Relaxed structures from a DFT study of one added water molecule (whole or as two hydroxyls) in amorphous In-Ga-Zn oxide (In:Ga:Zn = 3:1:2)

They can include metastable forms and reference structures, such as a clean host or a free molecule. Learned potentials proposed many of the starting structures, and made any amorphous part.

A periodic cell (Ga12H2In36O97Zn24), relaxed in r2SCAN:
171
Lattice="13.0442 0 0 0 13.0442 0 0 0 13.0442" pbc="T T T"
O 11.965 10.075 0.107
O 6.046 1.415 0.337
O 9.061 9.572 0.313
O 3.519 0.063 0.364
O 8.998 1.721 0.525
In 2.354 11.365 0.619
Ga 12.408 1.358 0.834
O 1.263 7.795 0.81
O 9.7 4.289 0.868
In 7.726 0.16 0.987
O 6.419 4.389 0.988
O 8.23 6.731 1.106
O 1.133 1.581 1.151
In 10.446 11.21 1.197
O 3.749 5.585 1.322
Ga 8.014 8.535 1.434
O 6.148 8.873 1.386
O 11.906 12.741 1.37
O 4.371 11.181 1.637
O 3.687 2.41 1.717
In 10.313 6.159 1.657
Zn 5.276 7.013 1.671
Ga 9.707 2.727 1.881
In 12.966 9.123 1.854
In 4.764 0.482 2.054
O 11.513 2.426 2.128
Zn 4.709 3.988 2.095
O 1.195 10.892 2.247
O 8.819 11.942 2.215
In 2.254 6.795 2.366
O 11.265 7.875 2.43
In 7.491 4.921 2.772
O 12.042 5.37 2.76
O 6.656 0.347 2.95
O 11.515 10.447 2.919
O 3.933 7.916 3.011
In 4.793 9.807 3.046
In 2.162 1.871 3.084
O 8.551 8.914 3.13
In 12.701 12.146 3.215
O 8.623 2.951 3.289
Ga 12.194 3.663 3.325
O 6.211 6.547 3.405
O 0.948 3.487 3.482
O 5.948 3.636 3.616
O 9.259 5.631 3.593
O 0.93 8.099 3.554
O 3.724 0.523 3.902
Zn 10.318 9.259 3.938
In 7.86 11.583 3.976
O 1.046 0.389 4.136
O 2.799 5.558 4.081
In 12.303 6.921 4.147
In 7.244 1.868 4.434
In 7.171 8.097 4.437
O 6.347 10.211 4.358
Zn 2.547 12.076 4.489
O 3.466 10.359 4.554
O 11.44 12.966 4.681
Zn 1.857 9.241 4.842
Zn 9.648 4.228 4.862
O 11.397 3.277 4.962
Ga 1.672 4.296 4.995
In 4.078 6.926 5.031
O 3.115 3.023 5.108
Zn 4.827 3.96 5.125
O 11.478 8.446 5.349
O 9.267 10.525 5.256
O 8.149 0.111 5.388
In 12.556 1.425 5.616
O 0.417 5.72 5.584
O 5.446 8.248 5.931
O 1.068 10.765 5.908
O 5.731 2.19 5.962
O 8.397 3.174 5.983
In 3.859 1.245 6.088
O 2.684 8.058 6.136
O 8.075 7.714 6.226
In 10.309 12.177 6.21
O 0.701 3.142 6.281
O 4.97 5.43 6.447
In 4.588 10.228 6.377
O 3.418 12.231 6.446
Zn 12.602 9.724 6.562
O 10.682 5.623 6.745
Zn 12.331 4.516 6.776
Zn 1.226 7.008 6.864
In 8.292 9.687 7.029
O 0.78 0.522 7.09
Zn 10.968 7.547 7.062
O 11.046 0.984 7.248
Zn 9.501 2.085 7.207
Ga 1.725 11.977 7.218
Zn 7.457 12.652 7.163
O 6.379 11.024 7.272
In 6.822 3.312 7.389
In 6.425 7.01 7.437
O 11.786 11.212 7.555
O 12.847 8.103 7.663
O 9.073 11.555 7.858
O 7.699 1.389 8.005
O 3.418 1.658 8.082
In 1.472 2.485 8.143
O 7.741 5.274 8.054
Ga 9.607 5.176 8.164
O 9.867 8.72 8.161
Zn 4.017 5.229 8.286
O 2.31 6.38 8.355
O 4.074 9.779 8.459
Zn 12.371 12.95 8.483
O 9.981 3.435 8.57
O 13.004 4.101 8.699
Zn 3.317 7.996 8.737
O 7.217 8.668 8.7
O 5.61 3.932 8.963
O 5.024 6.866 9.077
O 1.584 11.823 9.05
O 2.745 3.928 9.245
In 10.562 10.51 9.156
In 5.924 10.479 9.362
O 10.011 6.4 9.544
O 0.163 1.417 9.588
Ga 8.719 7.878 9.623
Zn 0.148 8.26 9.552
In 11.64 2.809 9.677
In 4.221 2.602 9.911
Zn 6.994 4.961 9.942
In 7.727 0.814 9.967
In 1.38 5.321 9.976
O 7.427 11.838 10.09
O 1.974 8.658 10.212
In 2.716 10.591 10.338
O 11.437 12.191 10.316
Zn 1.542 0.292 10.487
O 12.862 6.574 10.51
O 11.974 9.478 10.455
O 9.545 1.543 10.639
O 5.949 1.561 10.686
O 7.615 6.677 10.721
O 9.277 9.372 10.652
O 4.523 11.551 10.653
Zn 5.834 7.551 10.762
Ga 11.205 5.963 10.937
O 3.033 1.359 11.159
O 11.15 4.146 11.216
O 6.261 9.406 11.268
Ga 10.585 0.257 11.547
Zn 12.691 10.994 11.469
O 7.574 3.95 11.596
O 2.608 6.12 11.603
In 8.038 10.712 11.766
O 1.358 11.777 11.763
In 4.965 0.13 11.853
O 4.579 3.756 11.919
O 0.797 4.015 11.941
H 12.864 3.933 11.996
In 9.512 3.192 12.098
Zn 2.126 7.965 12.115
In 10.723 8.766 12.115
O 11.649 1.593 12.226
H 1.04 4.765 12.507
Ga 4.042 5.445 12.486
O 5.442 6.681 12.525
O 10.713 6.779 12.517
O 3.177 9.727 12.492
O 9.482 12.168 12.488
Ga 6.191 3.12 12.634
Zn 7.342 5.878 12.649
In 5.19 10.105 12.94
O 6.54 11.811 12.876
Zn 2.646 1.848 13.032

A periodic cell (Ga12H2In36O97Zn24), relaxed in HSE06:
171
Lattice="13.0442 0 0 0 13.0442 0 0 0 13.0442" pbc="T T T"
O 11.939 10.075 0.106
O 6.029 1.425 0.316
O 9.044 9.577 0.306
O 3.513 0.064 0.376
O 8.983 1.714 0.537
In 2.363 11.354 0.607
Ga 12.373 1.355 0.81
O 1.275 7.807 0.822
O 9.69 4.284 0.858
In 7.698 0.168 0.99
O 6.403 4.396 1.01
O 1.1 1.574 1.119
O 8.25 6.739 1.092
In 10.424 11.216 1.191
O 3.754 5.614 1.322
Ga 8.017 8.533 1.434
O 6.153 8.88 1.378
O 11.867 12.753 1.376
O 4.364 11.174 1.631
O 3.656 2.425 1.713
In 10.311 6.144 1.671
Zn 5.287 7.023 1.675
In 12.954 9.118 1.839
Ga 9.694 2.732 1.879
In 4.747 0.521 2.05
O 11.506 2.449 2.094
Zn 4.681 4.003 2.114
O 1.166 10.89 2.196
O 8.782 11.93 2.196
In 2.273 6.827 2.372
O 11.284 7.851 2.435
In 7.472 4.914 2.783
O 12.047 5.364 2.778
O 6.627 0.371 2.926
O 11.5 10.441 2.893
In 2.109 1.837 3.027
O 3.946 7.934 3.028
In 4.792 9.821 3.044
O 8.563 8.879 3.131
In 12.688 12.132 3.188
O 8.604 2.915 3.288
Ga 12.21 3.653 3.309
O 6.234 6.559 3.395
O 0.963 3.464 3.494
O 0.938 8.115 3.544
O 5.936 3.646 3.628
O 9.257 5.568 3.565
O 3.697 0.585 3.889
Zn 10.332 9.236 3.935
In 7.875 11.569 3.971
O 1.031 0.367 4.102
O 2.797 5.578 4.072
In 12.336 6.921 4.139
O 6.366 10.203 4.316
In 7.225 1.85 4.436
In 7.159 8.111 4.432
Zn 2.569 12.11 4.506
O 3.492 10.387 4.565
O 11.457 12.922 4.683
Zn 9.635 4.138 4.816
Zn 1.875 9.264 4.833
O 11.396 3.228 4.918
Ga 1.678 4.297 4.997
In 4.065 6.941 5.04
O 3.126 3.089 5.224
Zn 4.845 3.983 5.154
O 11.503 8.426 5.346
O 9.263 10.514 5.255
O 8.105 0.092 5.362
In 12.536 1.404 5.611
O 0.436 5.714 5.586
O 5.438 8.263 5.924
O 1.089 10.762 5.929
O 5.736 2.193 5.972
O 8.405 3.136 5.998
In 3.853 1.283 6.102
O 2.676 8.064 6.121
O 8.049 7.722 6.217
In 10.33 12.133 6.205
O 0.663 3.126 6.283
O 4.988 5.477 6.447
In 4.592 10.228 6.386
O 3.417 12.273 6.435
Zn 12.629 9.718 6.581
Zn 12.346 4.522 6.791
O 10.712 5.619 6.795
Zn 1.237 7.013 6.872
In 8.296 9.671 7.035
O 0.763 0.518 7.083
Zn 10.993 7.542 7.069
O 11.026 0.934 7.211
Ga 1.732 11.995 7.218
Zn 7.477 12.632 7.152
Zn 9.513 2.071 7.255
O 6.377 11.009 7.271
In 6.846 3.284 7.4
In 6.426 7.013 7.427
O 11.782 11.193 7.562
O 12.862 8.103 7.68
O 9.08 11.524 7.841
O 7.705 1.37 8.019
O 3.39 1.655 8.093
In 1.469 2.496 8.128
O 7.766 5.243 8.061
Ga 9.63 5.156 8.193
O 9.867 8.707 8.162
Zn 4.037 5.234 8.287
O 2.328 6.39 8.36
O 4.088 9.784 8.451
Zn 12.342 12.965 8.469
O 10.059 3.419 8.59
O 0.008 4.114 8.72
O 7.224 8.656 8.697
Zn 3.334 8.001 8.757
O 5.62 3.908 8.948
O 1.614 11.827 9.045
O 5.043 6.869 9.072
O 2.761 3.937 9.241
In 10.564 10.493 9.153
In 5.922 10.483 9.361
O 0.161 1.427 9.572
O 10.015 6.39 9.568
Ga 8.724 7.871 9.621
Zn 0.15 8.258 9.575
In 11.711 2.861 9.736
In 4.212 2.598 9.904
Zn 6.995 4.954 9.938
In 7.682 0.795 9.973
In 1.41 5.336 9.97
O 7.429 11.821 10.076
O 1.986 8.674 10.219
In 2.719 10.599 10.343
O 11.415 12.189 10.302
Zn 1.548 0.286 10.464
O 12.873 6.554 10.507
O 11.961 9.475 10.461
O 4.518 11.557 10.644
O 5.903 1.523 10.65
O 9.464 1.529 10.676
O 7.623 6.672 10.714
O 9.272 9.37 10.651
Zn 5.859 7.56 10.761
Ga 11.214 5.972 10.959
O 3.025 1.362 11.158
O 11.135 4.155 11.25
O 6.256 9.424 11.265
Ga 10.548 0.252 11.521
Zn 12.673 10.999 11.474
O 7.56 3.948 11.611
O 2.608 6.12 11.616
In 8.033 10.715 11.759
O 1.359 11.76 11.755
In 4.937 0.132 11.852
O 4.578 3.767 11.922
O 0.808 4.052 11.988
In 9.489 3.179 12.1
H 12.882 4.005 12.073
Zn 2.139 7.973 12.125
In 10.702 8.777 12.118
O 11.629 1.575 12.196
H 1.096 4.831 12.485
Ga 4.051 5.455 12.491
O 5.452 6.677 12.514
O 10.741 6.802 12.529
O 3.201 9.737 12.492
O 9.48 12.15 12.478
Zn 7.351 5.886 12.647
Ga 6.176 3.143 12.658
In 5.203 10.115 12.947
O 6.535 11.825 12.859
Zn 2.631 1.854 13.021
